Relaxed point defects in GaAl3N4 (Pm)

Each is one defect in a periodic cell, named by the atoms that it adds and removes. Nearby atoms may have rearranged, and its site needn't be the most stable one. Unless it was free, the lattice is the bulk crystal's, which may come from another functional.

Mg in place of one Ga atom (Al24Ga7MgN32, charge -1), relaxed in r2SCAN:
64
Lattice="-5.0348 6.2501 -5.4107 -5.0348 -6.2501 -5.4107 -5.0419 6.2501 5.4104" pbc="T T T"
N -8.17 -1.564 -8.121
Al -10.082 1.549 -8.119
N -8.171 1.564 -8.121
N -10.696 4.685 -6.371
Al -7.556 -1.563 -6.329
N -10.707 1.572 -6.347
Al -7.555 1.563 -6.329
Al -12.594 4.703 -6.322
Al -7.54 4.681 -6.336
N -8.112 0 -5.416
Ga -10.07 3.131 -5.416
N -8.112 3.121 -5.414
N -5.658 -3.127 -3.569
Al -7.567 0 -3.603
N -5.663 -0.001 -3.572
N -10.701 3.137 -3.584
Al -7.561 3.125 -3.604
N -5.66 3.126 -3.569
N -10.687 6.249 -3.565
Al -7.543 6.25 -3.594
Al -12.6 6.25 -3.621
N -5.683 6.249 -3.486
N -8.174 -1.564 -2.72
Al -5.039 -1.565 -2.721
N -3.143 -1.562 -2.726
Al -10.086 1.574 -2.711
N -8.175 1.563 -2.719
Al -5.04 1.565 -2.721
N -3.143 1.56 -2.726
Al -10.08 4.688 -2.713
N -8.182 4.681 -2.711
Al -5.048 4.7 -2.709
Al -10.08 7.811 -2.713
N -8.182 7.818 -2.711
N -10.735 1.628 -0.995
N -5.661 1.565 -0.961
N -10.734 10.872 -0.996
Al -7.559 1.546 -0.911
Al -2.507 1.569 -0.925
N -10.711 4.699 -0.948
Al -7.559 4.682 -0.919
N -5.672 4.677 -0.937
N -10.711 7.8 -0.948
Al -7.559 7.817 -0.918
N -8.042 0 -0.005
Ga -5.037 0 -0.006
N -3.065 -0.001 -0.005
Mg -0.018 0 -0.002
Ga -10.083 3.114 -0.017
N -8.112 3.125 -0.007
Ga -5.034 3.118 -0.006
N -3.076 3.129 -0.002
Ga -10.075 6.25 -0.004
N -8.11 6.25 -0.009
Ga -5.043 6.249 -0.004
Ga -10.084 9.385 -0.016
N -8.113 9.375 -0.008
Al -7.565 3.121 1.803
N -5.664 3.112 1.826
Al -2.525 3.124 1.808
Al -7.562 6.249 1.805
N -5.662 6.25 1.838
Al -7.568 9.378 1.803
Al -5.05 4.676 2.7

Mg in place of one Ga atom (Al24Ga7MgN32, charge +1), loosely relaxed in r2SCAN:
64
Lattice="-5.0348 6.2501 -5.4107 -5.0348 -6.2501 -5.4107 -5.0419 6.2501 5.4104" pbc="T T T"
Mg -9.875 0.001 -10.538
N -8.171 -1.57 -8.112
Al -10.078 1.56 -8.073
N -8.171 1.567 -8.112
N -10.692 4.671 -6.35
Al -7.56 -1.589 -6.326
N -10.696 1.612 -6.331
Al -7.56 1.587 -6.326
Al -12.573 4.708 -6.328
Al -7.64 4.797 -6.341
Ga -10.046 -0.002 -5.51
N -8.078 -0.001 -5.442
Ga -5.028 0 -5.402
Ga -10.042 3.14 -5.385
N -8.054 3.173 -5.427
N -12.971 6.249 -5.374
Ga -10.153 6.249 -5.363
Ga -4.961 -3.002 -5.289
Ga -4.962 3.005 -5.291
N -8.224 6.248 -5.338
N -5.667 -3.138 -3.552
Al -7.56 -0.001 -3.619
N -5.667 -0.001 -3.571
Al -12.59 3.123 -3.572
Al -7.571 3.133 -3.596
N -5.666 3.135 -3.552
Al -12.549 6.249 -3.558
Al -7.57 6.248 -3.564
N -10.69 3.096 -3.523
N -10.675 6.249 -3.487
N -5.708 6.248 -3.383
Al -10.073 1.457 -2.804
N -8.178 -1.556 -2.717
Al -5.043 -1.551 -2.696
N -3.161 -1.552 -2.744
Al -5.043 1.548 -2.697
N -3.161 1.55 -2.743
N -8.178 1.553 -2.717
Al -10.053 4.666 -2.696
N -8.175 4.666 -2.692
Al -5.043 4.687 -2.662
Al -10.052 7.831 -2.696
N -8.175 7.831 -2.692
Al -2.604 1.449 -0.93
Al -7.538 1.54 -0.917
N -5.657 1.576 -0.94
N -10.709 4.644 -0.937
N -5.661 4.635 -0.92
Al -7.54 4.682 -0.922
Al -7.54 7.816 -0.922
N -10.709 7.855 -0.937
N -8.113 3.102 0.004
Ga -5.007 3.107 0.024
N -3.019 3.074 -0.016
N -8.125 6.249 -0.035
N -8.113 9.396 0.003
N -5.664 6.248 1.657
Al -7.554 3.124 1.839
Al -2.536 3.114 1.814
Al -7.554 6.249 1.768
N -5.653 3.151 1.887
Al -5.038 4.79 2.607
N -5.838 5.369 4.23
N -5.839 7.125 4.229

Mg in place of one Ga atom (Al24Ga7MgN32, atomic moments summing to 0.8 μB), relaxed in r2SCAN:
64
Lattice="-5.0348 6.2501 -5.4107 -5.0348 -6.2501 -5.4107 -5.0419 6.2501 5.4104" pbc="T T T"
N -8.174 -1.56 -8.131
Al -10.081 1.551 -8.12
N -8.174 1.567 -8.131
N -10.708 1.576 -6.353
N -10.693 4.689 -6.375
Al -7.571 -1.559 -6.34
Al -7.57 1.567 -6.34
Al -12.589 4.708 -6.334
Al -7.577 4.686 -6.349
N -8.11 0.004 -5.424
Ga -10.07 3.132 -5.421
N -8.111 3.126 -5.421
Mg -5.042 6.254 -5.394
N -5.661 -3.125 -3.575
Al -7.565 0.004 -3.612
N -5.663 0.003 -3.579
N -10.703 3.14 -3.588
Al -7.562 3.132 -3.61
N -5.661 3.132 -3.575
Al -12.604 6.254 -3.628
N -10.692 6.254 -3.569
Al -7.547 6.254 -3.597
N -5.688 6.254 -3.494
N -8.172 -1.56 -2.728
Al -5.04 -1.562 -2.725
N -3.146 -1.557 -2.738
Al -10.071 1.575 -2.746
N -8.173 1.567 -2.728
Al -5.041 1.568 -2.725
N -3.146 1.566 -2.738
Al -10.074 4.692 -2.729
N -8.184 4.685 -2.718
Al -5.047 4.706 -2.71
Al -10.074 7.816 -2.728
N -8.183 7.823 -2.718
N -10.75 1.644 -1.02
N -5.659 1.567 -0.964
N -10.716 4.695 -0.959
N -10.716 7.812 -0.958
N -10.749 10.865 -1.019
Al -7.554 1.549 -0.923
Al -2.543 1.571 -0.938
Al -7.559 4.687 -0.929
N -5.673 4.681 -0.942
Al -7.558 7.821 -0.929
N -8.051 0.004 -0.017
Ga -5.041 0.002 -0.007
N -3.063 0.004 -0.011
Ga -10.066 3.121 0.005
N -8.114 3.126 -0.016
Ga -5.037 3.123 -0.011
N -3.077 3.132 -0.01
Ga -10.066 6.254 0.004
N -8.114 6.254 -0.018
Ga -5.04 6.253 -0.014
Ga -10.066 9.387 0.005
N -8.114 9.382 -0.016
Al -7.57 3.124 1.797
N -5.668 3.117 1.822
Al -2.527 3.126 1.8
Al -7.565 6.254 1.795
N -5.664 6.253 1.829
Al -7.57 9.384 1.797
Al -5.036 4.682 2.665
